Relaxed structures from a DFT study of these cases:
- (cyclopentadienyl)trimethoxohafnium adsorbed on a full inhibitor layer of butanethiol (bound by BuSH → C4H9* + S* + ½ H2; 2.7 per nm²) on bare W(110)
- the reaction HfCp(OMe)3 → C8H13HfO3* + H* (by C-H scission; HfCp(OMe)3 = (cyclopentadienyl)trimethoxohafnium) at a full inhibitor layer of butanethiol (bound by BuSH → C4H9* + S* + ½ H2; 2.7 per nm²) on bare W(110)
- the reaction HfCp(OMe)3 → Hf(C5H5)(OMe)2* + OMe* (HfCp(OMe)3 = (cyclopentadienyl)trimethoxohafnium) at a full inhibitor layer of butanethiol (bound by BuSH → C4H9* + S* + ½ H2; 2.7 per nm²) on bare W(110)
- the reaction [S]* + HfCp(OMe)3 → OMe* + [S]Hf(C5H5)(OMe)2 (HfCp(OMe)3 = (cyclopentadienyl)trimethoxohafnium) at a full inhibitor layer of butanethiol (bound by BuSH → C4H9* + S* + ½ H2; 2.7 per nm²) on bare W(110)
- (cyclopentadienyl)trimethoxohafnium adsorbed on a full inhibitor layer of butanethiol (bound by BuSH → C4H9* + S* + ½ H2; 2.7 per nm²), less one molecule per cell, on bare W(110)
- the reaction HfCp(OMe)3 → C8H13HfO3* + H* (by C-H scission; HfCp(OMe)3 = (cyclopentadienyl)trimethoxohafnium) at a full inhibitor layer of butanethiol (bound by BuSH → C4H9* + S* + ½ H2; 2.7 per nm²), less one molecule per cell, on bare W(110)

They can include metastable forms and reference structures, such as a clean host or a free molecule. Learned potentials proposed many of the starting structures, and made any amorphous part.

A slab (C20H41HfO3S3W84), relaxed in r2SCAN+rVV10 with the first 42 atoms held:
152
Lattice="12.9382 0 0 -5.9863 11.47 0 0 0 27.5" pbc="T T F"
W 3.862 0.273 6
W 11.586 0.819 6
W 6.373 1.365 6
W 1.159 1.912 6
W 8.883 2.458 6
W 3.669 3.004 6
W -1.545 3.55 6
W 6.179 4.096 6
W 0.965 4.643 6
W 8.69 5.189 6
W 3.476 5.735 6
W -1.738 6.281 6
W 5.986 6.827 6
W 0.772 7.374 6
W 8.497 7.92 6
W 3.283 8.466 6
W -1.931 9.012 6
W 5.793 9.558 6
W 0.579 10.104 6
W -4.635 10.651 6
W 3.09 11.197 6
W 0 0 8.235
W 7.724 0.546 8.235
W 2.51 1.092 8.235
W 10.235 1.639 8.235
W 5.021 2.185 8.235
W -0.193 2.731 8.235
W 7.531 3.277 8.235
W 2.317 3.823 8.235
W 10.042 4.37 8.235
W 4.828 4.916 8.235
W -0.386 5.462 8.235
W 7.338 6.008 8.235
W 2.124 6.554 8.235
W -3.09 7.101 8.235
W 4.635 7.647 8.235
W -0.579 8.193 8.235
W 7.145 8.739 8.235
W 1.931 9.285 8.235
W -3.283 9.832 8.235
W 4.441 10.378 8.235
W -0.772 10.924 8.235
W 3.882 0.26 10.449
W -1.542 3.543 10.415
W 5.967 6.839 10.433
W 0.577 10.114 10.443
W 11.593 0.823 10.478
W 6.385 1.382 10.464
W 1.167 1.9 10.473
W 8.879 2.459 10.486
W 3.663 2.998 10.472
W 6.173 4.097 10.5
W 0.972 4.635 10.475
W 8.676 5.194 10.482
W 3.472 5.729 10.498
W -1.753 6.283 10.504
W 0.774 7.364 10.49
W 8.49 7.924 10.489
W 3.279 8.461 10.471
W -1.949 8.992 10.494
W 5.803 9.569 10.473
W -4.627 10.656 10.496
W 3.1 11.2 10.471
W 7.809 0.477 12.609
W 2.598 1.092 12.612
W -0.241 2.772 12.612
W 10.068 4.288 12.599
W 4.797 4.914 12.635
W 7.247 6.063 12.632
W 7.119 8.715 12.63
W 1.918 9.219 12.63
W 4.48 10.427 12.632
W -0.739 10.917 12.58
W 0.056 0.019 12.715
W 10.26 1.642 12.718
W 5.076 2.167 12.665
W 7.511 3.299 12.736
W 2.326 3.82 12.658
W -0.434 5.455 12.663
W 2.12 6.537 12.736
W 4.62 7.684 12.663
W -0.572 8.249 12.655
W -3.313 9.823 12.744
W -3.139 7.057 12.757
S 8.633 5.099 14.348
C 9.454 0.349 14.393
S 1.313 2.162 14.36
S -1.339 6.877 14.441
C 2.853 7.902 14.393
C -5.03 9.967 14.393
H 10.616 2.253 14.648
H 2.463 8.951 14.613
H 8.361 0.211 14.658
C 6.115 2.745 14.748
H 7.254 2.66 14.687
H 1.701 5.994 14.668
H 3.924 7.955 14.741
H -2.757 10.015 14.664
H 3.932 10.831 14.693
H 7.249 10.849 14.682
H 7.295 9.101 14.768
H 5.759 0.517 14.977
C 5.352 1.517 15.078
C 2.062 6.93 15.249
C -3.763 10.062 15.239
C 10.046 1.454 15.257
H 1.118 7.399 15.538
C 5.505 3.802 15.557
H 5.834 4.833 15.556
H 9.252 2.05 15.714
H -3.707 11.068 15.665
H 11.851 0.453 15.819
H -3.708 8.012 15.873
C 4.348 1.873 16.036
H 3.692 5.859 16.124
H 0.853 10.269 16.062
C 11.042 1.003 16.313
C 4.416 3.256 16.265
C -3.636 9.004 16.33
H -0.875 2.908 16.425
H -1.477 9.047 16.414
H 3.617 1.2 16.457
C 2.781 6.362 16.46
H 1.575 4.565 16.619
H 3.75 3.807 16.909
H 2.409 10.244 16.917
H 10.535 0.3 16.984
H -4.49 9.111 17.009
C 1.365 10.576 16.987
C 11.6 2.181 17.098
H 3.093 7.199 17.096
C -2.327 9.143 17.094
O 7.296 0.488 17.164
C 1.873 5.417 17.238
Hf 6.481 2.237 17.267
H 9.545 4.754 17.292
H 7.943 5.499 17.357
O 7.978 3.436 17.462
H 0.959 5.931 17.546
H 10.802 2.685 17.647
H -2.26 10.117 17.589
H -0.581 1.859 17.815
C 8.553 4.678 17.751
H 0.896 10.054 17.829
H -2.231 8.37 17.857
H 2.357 5.036 18.14
H 8.655 4.803 18.834
O 5.579 2.323 18.954
H 3.544 2.475 19.243
C 4.475 2.327 19.806
H 4.401 1.377 20.345
H 4.564 3.133 20.541

A slab (C20H41HfO3S3W84), relaxed in r2SCAN+rVV10 with the first 42 atoms held:
152
Lattice="12.9382 0 0 -5.9863 11.47 0 0 0 27.5" pbc="T T F"
W 3.862 0.273 6
W 11.586 0.819 6
W 6.373 1.365 6
W 1.159 1.912 6
W 8.883 2.458 6
W 3.669 3.004 6
W -1.545 3.55 6
W 6.179 4.096 6
W 0.965 4.643 6
W 8.69 5.189 6
W 3.476 5.735 6
W -1.738 6.281 6
W 5.986 6.827 6
W 0.772 7.374 6
W 8.497 7.92 6
W 3.283 8.466 6
W -1.931 9.012 6
W 5.793 9.558 6
W 0.579 10.104 6
W -4.635 10.651 6
W 3.09 11.197 6
W 0 0 8.235
W 7.724 0.546 8.235
W 2.51 1.092 8.235
W 10.235 1.639 8.235
W 5.021 2.185 8.235
W -0.193 2.731 8.235
W 7.531 3.277 8.235
W 2.317 3.823 8.235
W 10.042 4.37 8.235
W 4.828 4.916 8.235
W -0.386 5.462 8.235
W 7.338 6.008 8.235
W 2.124 6.554 8.235
W -3.09 7.101 8.235
W 4.635 7.647 8.235
W -0.579 8.193 8.235
W 7.145 8.739 8.235
W 1.931 9.285 8.235
W -3.283 9.832 8.235
W 4.441 10.378 8.235
W -0.772 10.924 8.235
W 3.883 0.25 10.45
W -1.545 3.547 10.411
W 5.969 6.839 10.433
W 11.591 0.823 10.477
W 6.378 1.376 10.469
W 1.167 1.899 10.467
W 8.874 2.458 10.485
W 3.671 2.996 10.479
W 6.178 4.102 10.489
W 0.974 4.634 10.473
W 8.68 5.204 10.481
W 3.469 5.73 10.486
W -1.749 6.283 10.503
W 0.773 7.367 10.492
W 8.487 7.923 10.489
W 3.275 8.464 10.474
W -1.949 8.991 10.494
W 5.801 9.568 10.473
W 0.579 10.115 10.459
W -4.631 10.655 10.496
W 3.095 11.201 10.48
W 7.778 0.525 12.65
W 2.597 1.083 12.595
W -0.247 2.781 12.599
W 10.065 4.296 12.601
W 4.798 4.893 12.613
W 7.118 8.711 12.627
W 1.916 9.222 12.644
W 4.472 10.431 12.634
W -0.744 10.921 12.588
W 0.057 0.024 12.723
W 10.251 1.634 12.703
W 5.063 2.197 12.657
W 7.525 3.29 12.681
W 2.33 3.808 12.661
W -0.428 5.454 12.664
W 7.26 6.051 12.651
W 2.132 6.527 12.732
W -3.128 7.071 12.747
W 4.622 7.679 12.654
W -0.571 8.245 12.663
W -3.31 9.821 12.747
S 1.244 2.058 14.341
C 9.463 0.357 14.393
S 8.556 4.951 14.367
S -1.347 6.87 14.446
C 2.892 7.845 14.397
C -5.045 9.95 14.393
H 10.638 2.256 14.622
H 1.757 5.902 14.599
H 8.373 0.215 14.662
H 3.974 7.946 14.709
H 2.448 8.86 14.659
H 7.259 9.083 14.737
H -2.793 9.895 14.728
H 3.949 10.847 14.703
H 7.241 10.831 14.694
C 10.032 1.49 15.235
C 2.22 6.77 15.232
C -3.799 9.995 15.278
H 3.655 1.22 15.38
H 9.211 2.103 15.608
H 4.859 3.599 15.61
C 4.686 1.375 15.652
H 4.042 5.751 15.678
H 1.324 7.17 15.713
H -3.717 10.991 15.724
C 5.321 2.638 15.785
H 11.824 0.542 15.944
H -3.859 7.938 15.892
C 5.604 0.376 16.072
H 2.211 4.099 16.107
H -0.564 10.781 16.092
C 3.134 6.053 16.216
C 6.632 2.415 16.285
C 10.973 1.092 16.362
C -3.782 8.923 16.364
C 6.804 1.025 16.452
H -0.896 2.972 16.487
H 7.352 3.186 16.513
H -1.641 8.82 16.646
H 7.685 0.538 16.845
C 2.465 4.85 16.862
H 10.444 0.399 17.028
H 3.448 6.777 16.978
H -4.683 9.056 16.975
C 11.454 2.314 17.132
H 1.513 1.721 17.171
C -2.541 9.003 17.239
H 1.538 5.137 17.366
H 10.606 2.891 17.511
H 3.116 4.376 17.601
H 5.95 5.058 17.725
H -2.454 9.986 17.712
H -0.866 2.032 17.984
H -2.569 8.251 18.03
C 1.793 1.296 18.143
Hf 5.043 1.689 18.122
H 1.395 0.274 18.199
O 3.172 1.295 18.316
H 1.062 10.311 18.726
C 5.716 4.782 18.762
H 1.311 1.89 18.927
O 5.303 3.454 18.857
H 4.927 5.453 19.122
O 5.928 0.469 19.32
H 6.61 4.95 19.372
C 0.61 10.756 19.623
H -0.081 10.021 20.051
H 1.406 10.941 20.352

A slab (C20H41HfO3S3W84), relaxed in r2SCAN+rVV10 with the first 42 atoms held:
152
Lattice="12.9382 0 0 -5.9863 11.47 0 0 0 27.5" pbc="T T F"
W 3.862 0.273 6
W 11.586 0.819 6
W 6.373 1.365 6
W 1.159 1.912 6
W 8.883 2.458 6
W 3.669 3.004 6
W -1.545 3.55 6
W 6.179 4.096 6
W 0.965 4.643 6
W 8.69 5.189 6
W 3.476 5.735 6
W -1.738 6.281 6
W 5.986 6.827 6
W 0.772 7.374 6
W 8.497 7.92 6
W 3.283 8.466 6
W -1.931 9.012 6
W 5.793 9.558 6
W 0.579 10.104 6
W -4.635 10.651 6
W 3.09 11.197 6
W 0 0 8.235
W 7.724 0.546 8.235
W 2.51 1.092 8.235
W 10.235 1.639 8.235
W 5.021 2.185 8.235
W -0.193 2.731 8.235
W 7.531 3.277 8.235
W 2.317 3.823 8.235
W 10.042 4.37 8.235
W 4.828 4.916 8.235
W -0.386 5.462 8.235
W 7.338 6.008 8.235
W 2.124 6.554 8.235
W -3.09 7.101 8.235
W 4.635 7.647 8.235
W -0.579 8.193 8.235
W 7.145 8.739 8.235
W 1.931 9.285 8.235
W -3.283 9.832 8.235
W 4.441 10.378 8.235
W -0.772 10.924 8.235
W 3.884 0.251 10.45
W -1.545 3.547 10.411
W 5.968 6.839 10.433
W 11.592 0.823 10.477
W 6.378 1.376 10.469
W 1.167 1.898 10.466
W 8.874 2.458 10.486
W 3.671 2.996 10.479
W 6.178 4.102 10.489
W 0.975 4.634 10.473
W 8.68 5.204 10.48
W 3.469 5.73 10.485
W -1.749 6.283 10.504
W 0.773 7.367 10.492
W 8.488 7.922 10.489
W 3.275 8.464 10.474
W -1.949 8.99 10.494
W 5.802 9.569 10.473
W 0.579 10.115 10.459
W -4.63 10.656 10.497
W 3.095 11.201 10.48
W 2.604 1.083 12.597
W -0.246 2.781 12.598
W 10.065 4.295 12.6
W 4.798 4.893 12.612
W 7.118 8.711 12.625
W 1.916 9.222 12.643
W 4.474 10.431 12.634
W -0.742 10.92 12.589
W 0.061 0.026 12.726
W 7.776 0.524 12.651
W 10.253 1.633 12.704
W 5.065 2.196 12.66
W 7.527 3.293 12.682
W 2.33 3.807 12.661
W -0.428 5.453 12.664
W 7.257 6.052 12.651
W 2.133 6.527 12.73
W -3.129 7.067 12.748
W 4.622 7.681 12.654
W -0.57 8.245 12.663
W -3.307 9.821 12.748
S 1.232 2.033 14.34
C 9.466 0.353 14.391
S 8.564 4.966 14.365
S -1.345 6.869 14.446
C 2.89 7.845 14.395
C -5.04 9.947 14.39
H 10.66 2.238 14.632
H 1.762 5.896 14.593
H 8.378 0.215 14.667
H 3.973 7.946 14.707
H 2.444 8.858 14.66
H 7.262 9.082 14.733
H -2.789 9.884 14.732
H 3.949 10.837 14.694
H 7.249 10.83 14.692
C 10.052 1.472 15.241
C 2.224 6.765 15.227
C -3.795 9.989 15.279
H 3.691 1.282 15.419
H 9.239 2.089 15.628
H 4.963 3.633 15.585
C 4.727 1.417 15.687
H 4.056 5.764 15.668
H 1.326 7.16 15.711
H -3.71 10.984 15.726
C 5.398 2.664 15.781
H 11.83 0.484 15.92
H -3.871 7.931 15.886
C 5.618 0.404 16.131
H 2.26 4.08 16.087
C 3.143 6.052 16.208
H -0.578 10.816 16.175
C 6.705 2.419 16.282
C 10.996 1.046 16.355
C -3.79 8.913 16.362
C 6.839 1.029 16.485
H -0.831 2.9 16.498
H 7.445 3.177 16.488
H -1.651 8.797 16.656
C 2.49 4.836 16.846
H 7.709 0.527 16.885
H 10.461 0.353 17.016
H 3.448 6.774 16.974
H -4.694 9.051 16.968
H 1.632 1.604 17.12
C 11.511 2.244 17.139
C -2.554 8.98 17.245
H 1.551 5.105 17.337
H 10.681 2.833 17.539
H 6.073 5.117 17.55
H 3.141 4.376 17.592
H -2.465 9.959 17.726
H -0.805 1.932 17.977
H -2.592 8.222 18.029
C 1.878 1.444 18.177
Hf 5.124 1.799 18.15
O 3.254 1.414 18.38
H 1.421 0.501 18.5
C 5.798 4.923 18.596
H 1.423 2.259 18.753
O 5.376 3.607 18.778
H 5 5.621 18.871
H 1.349 10.589 19.044
H 6.669 5.138 19.224
O 6.021 0.663 19.415
C 0.858 11.111 19.876
H 0.276 10.374 20.44
H 7.621 0.04 20.536

A slab (C20H41HfO3S3W84), relaxed in r2SCAN+rVV10 with the first 42 atoms held:
152
Lattice="12.9382 0 0 -5.9863 11.47 0 0 0 27.5" pbc="T T F"
W 3.862 0.273 6
W 11.586 0.819 6
W 6.373 1.365 6
W 1.159 1.912 6
W 8.883 2.458 6
W 3.669 3.004 6
W -1.545 3.55 6
W 6.179 4.096 6
W 0.965 4.643 6
W 8.69 5.189 6
W 3.476 5.735 6
W -1.738 6.281 6
W 5.986 6.827 6
W 0.772 7.374 6
W 8.497 7.92 6
W 3.283 8.466 6
W -1.931 9.012 6
W 5.793 9.558 6
W 0.579 10.104 6
W -4.635 10.651 6
W 3.09 11.197 6
W 0 0 8.235
W 7.724 0.546 8.235
W 2.51 1.092 8.235
W 10.235 1.639 8.235
W 5.021 2.185 8.235
W -0.193 2.731 8.235
W 7.531 3.277 8.235
W 2.317 3.823 8.235
W 10.042 4.37 8.235
W 4.828 4.916 8.235
W -0.386 5.462 8.235
W 7.338 6.008 8.235
W 2.124 6.554 8.235
W -3.09 7.101 8.235
W 4.635 7.647 8.235
W -0.579 8.193 8.235
W 7.145 8.739 8.235
W 1.931 9.285 8.235
W -3.283 9.832 8.235
W 4.441 10.378 8.235
W -0.772 10.924 8.235
W -1.548 3.544 10.41
W 5.96 6.828 10.43
W 3.885 0.25 10.455
W 11.592 0.822 10.476
W 6.387 1.359 10.489
W 1.164 1.898 10.458
W 8.879 2.457 10.483
W 3.672 3.017 10.472
W 6.178 4.093 10.501
W 0.972 4.632 10.463
W 8.677 5.194 10.476
W 3.47 5.744 10.477
W -1.747 6.28 10.492
W 0.773 7.369 10.485
W 8.497 7.931 10.467
W 3.278 8.466 10.469
W -1.933 9.01 10.508
W 5.8 9.575 10.466
W 0.585 10.116 10.463
W -4.628 10.665 10.496
W 3.097 11.199 10.479
W 2.614 1.095 12.635
W 5.026 2.12 12.631
W -0.253 2.779 12.6
W 2.315 3.806 12.61
W 10.046 4.284 12.586
W 7.279 6.094 12.615
W -0.544 8.226 12.632
W 7.119 8.737 12.599
W 1.94 9.209 12.635
W 4.473 10.441 12.633
W 0.063 0.044 12.721
W 7.79 0.478 12.655
W 10.249 1.647 12.715
W 4.822 4.901 12.732
W -0.419 5.442 12.655
W 2.135 6.519 12.697
W -3.127 7.048 12.732
W 4.628 7.708 12.678
W -3.306 9.834 12.718
W 7.516 3.363 12.759
W -0.712 10.911 12.825
H 5.599 6.315 13.723
S 8.762 5.313 14.333
C -5.042 9.953 14.345
C 9.485 0.339 14.402
S 1.213 2.031 14.352
C 5.597 3.233 14.36
S -1.322 6.839 14.408
C 2.916 7.817 14.395
H 1.794 5.878 14.598
H 8.388 0.204 14.677
H 10.621 2.24 14.706
H 4.003 8.007 14.672
H 2.411 8.779 14.71
H 7.229 9.086 14.652
H -2.838 9.715 14.706
H 3.951 10.804 14.679
H 7.261 10.835 14.67
C 4.706 4.202 15.026
O -0.846 10.775 14.953
H 7.657 2.555 15.05
H 3.639 4.007 15.091
C 6.803 3.213 15.189
C 2.408 6.648 15.219
C -3.814 9.933 15.25
C 10.099 1.411 15.299
Hf 5.403 1.243 15.545
H 3.265 6.055 15.532
H 11.945 0.431 15.747
H -0.956 8.861 15.688
H -3.647 10.928 15.674
H 9.309 1.961 15.818
H 0.637 9.638 15.827
H -4.09 7.897 15.881
C -0.442 9.796 15.898
H 0.624 7.481 16.063
C 5.409 4.735 16.163
C 11.139 0.925 16.298
C 6.648 4.15 16.257
C -3.917 8.872 16.348
H 0.561 5.006 16.418
C 1.508 6.948 16.406
H -0.786 2.827 16.484
O 6.87 0.718 16.696
O 3.877 1.467 16.671
H 10.684 0.165 16.942
H 2.259 2.703 16.93
H 4.988 5.42 16.89
H -2.96 8.804 16.871
H 6.933 9.222 16.861
H -0.692 10.138 16.908
H 7.389 4.343 17.021
C 11.699 2.07 17.129
C 1.091 5.665 17.112
H 2.049 7.612 17.092
H 2.425 10.911 17.144
C 7.914 9.196 17.343
C 2.9 2.021 17.497
H 1.961 5.123 17.493
C 7.759 0.188 17.616
H 10.912 2.554 17.713
H -0.472 1.719 17.822
H -4.859 10.171 17.811
H 2.266 1.232 17.918
H 8.4 0.973 18.04
H 0.424 5.869 17.951
H 7.871 8.446 18.134
H 3.362 2.574 18.323
H 1.246 11.169 18.445

A slab (C20H41HfO3S3W84), relaxed in r2SCAN+rVV10 with the first 42 atoms held:
152
Lattice="12.9382 0 0 -5.9863 11.47 0 0 0 27.5" pbc="T T F"
W 3.862 0.273 6
W 11.586 0.819 6
W 6.373 1.365 6
W 1.159 1.912 6
W 8.883 2.458 6
W 3.669 3.004 6
W -1.545 3.55 6
W 6.179 4.096 6
W 0.965 4.643 6
W 8.69 5.189 6
W 3.476 5.735 6
W -1.738 6.281 6
W 5.986 6.827 6
W 0.772 7.374 6
W 8.497 7.92 6
W 3.283 8.466 6
W -1.931 9.012 6
W 5.793 9.558 6
W 0.579 10.104 6
W -4.635 10.651 6
W 3.09 11.197 6
W 0 0 8.235
W 7.724 0.546 8.235
W 2.51 1.092 8.235
W 10.235 1.639 8.235
W 5.021 2.185 8.235
W -0.193 2.731 8.235
W 7.531 3.277 8.235
W 2.317 3.823 8.235
W 10.042 4.37 8.235
W 4.828 4.916 8.235
W -0.386 5.462 8.235
W 7.338 6.008 8.235
W 2.124 6.554 8.235
W -3.09 7.101 8.235
W 4.635 7.647 8.235
W -0.579 8.193 8.235
W 7.145 8.739 8.235
W 1.931 9.285 8.235
W -3.283 9.832 8.235
W 4.441 10.378 8.235
W -0.772 10.924 8.235
W -1.548 3.544 10.41
W 5.961 6.828 10.43
W 3.885 0.25 10.456
W 11.593 0.822 10.476
W 6.386 1.359 10.488
W 1.165 1.897 10.459
W 8.878 2.457 10.483
W 3.671 3.017 10.472
W 6.178 4.093 10.502
W 0.972 4.632 10.462
W 8.677 5.194 10.477
W 3.47 5.745 10.478
W -1.746 6.28 10.493
W 0.773 7.369 10.485
W 8.497 7.932 10.468
W 3.278 8.466 10.469
W -1.933 9.01 10.508
W 5.8 9.574 10.467
W 0.584 10.116 10.463
W -4.628 10.664 10.496
W 3.097 11.199 10.478
W 2.612 1.094 12.636
W 5.025 2.122 12.629
W -0.254 2.779 12.599
W 2.314 3.806 12.61
W 10.046 4.283 12.586
W 7.278 6.094 12.616
W -0.544 8.229 12.633
W 7.121 8.737 12.602
W 1.94 9.21 12.634
W 4.473 10.44 12.632
W 0.064 0.042 12.72
W 7.79 0.483 12.652
W 10.251 1.645 12.715
W 4.819 4.902 12.732
W -0.42 5.443 12.654
W 2.133 6.52 12.696
W -3.127 7.048 12.732
W 4.628 7.705 12.679
W -3.303 9.835 12.719
W 7.515 3.362 12.76
W -0.711 10.911 12.822
H 5.6 6.314 13.725
S 8.759 5.303 14.333
C -5.034 9.953 14.349
C 9.478 0.343 14.403
S 1.214 2.043 14.352
C 5.584 3.227 14.369
S -1.324 6.84 14.409
C 2.915 7.82 14.391
H 1.781 5.889 14.602
H 8.383 0.213 14.687
H 10.677 2.211 14.688
H 4.002 8.009 14.67
H 2.41 8.782 14.704
H 7.238 9.086 14.659
H -2.822 9.72 14.693
H 3.942 10.808 14.68
H 7.273 10.837 14.677
C 4.691 4.202 15.023
O -0.814 10.794 14.964
H 7.634 2.54 15.076
H 3.623 4.009 15.087
C 6.788 3.213 15.2
C 2.404 6.654 15.218
C -3.798 9.929 15.244
C 10.107 1.415 15.287
H 3.259 6.059 15.529
Hf 5.306 1.267 15.554
H -0.863 8.866 15.663
H -3.629 10.922 15.672
H 11.918 0.397 15.8
H 9.33 2.007 15.774
H -4.072 7.89 15.862
H 0.699 9.703 15.851
C -0.387 9.814 15.902
H 0.628 7.5 16.066
C 5.394 4.751 16.153
C 11.105 0.914 16.32
C 6.636 4.172 16.25
C -3.885 8.86 16.335
H 0.563 5.024 16.446
C 1.511 6.966 16.409
H -0.767 2.784 16.538
O 3.734 1.461 16.616
O 6.702 0.83 16.833
H -2.917 8.78 16.838
H 4.978 5.451 16.867
H 6.98 9.232 16.888
H -0.664 10.132 16.912
H 10.61 0.167 16.951
H 7.382 4.395 17
H 2.318 2.859 17.114
C 1.095 5.693 17.13
H 2.058 7.635 17.085
C 11.659 2.05 17.166
H 1.866 1.175 17.406
C 2.699 1.886 17.443
C 7.967 9.18 17.355
H 1.966 5.157 17.517
H 10.857 2.568 17.7
H 8.45 0.401 17.816
C 7.609 1.105 17.849
H 8.011 2.123 17.758
H -4.781 10.141 17.841
H -0.564 1.685 17.906
H 0.431 5.908 17.969
H 7.924 8.414 18.13
H 3.044 1.971 18.479
H 7.133 1.019 18.832
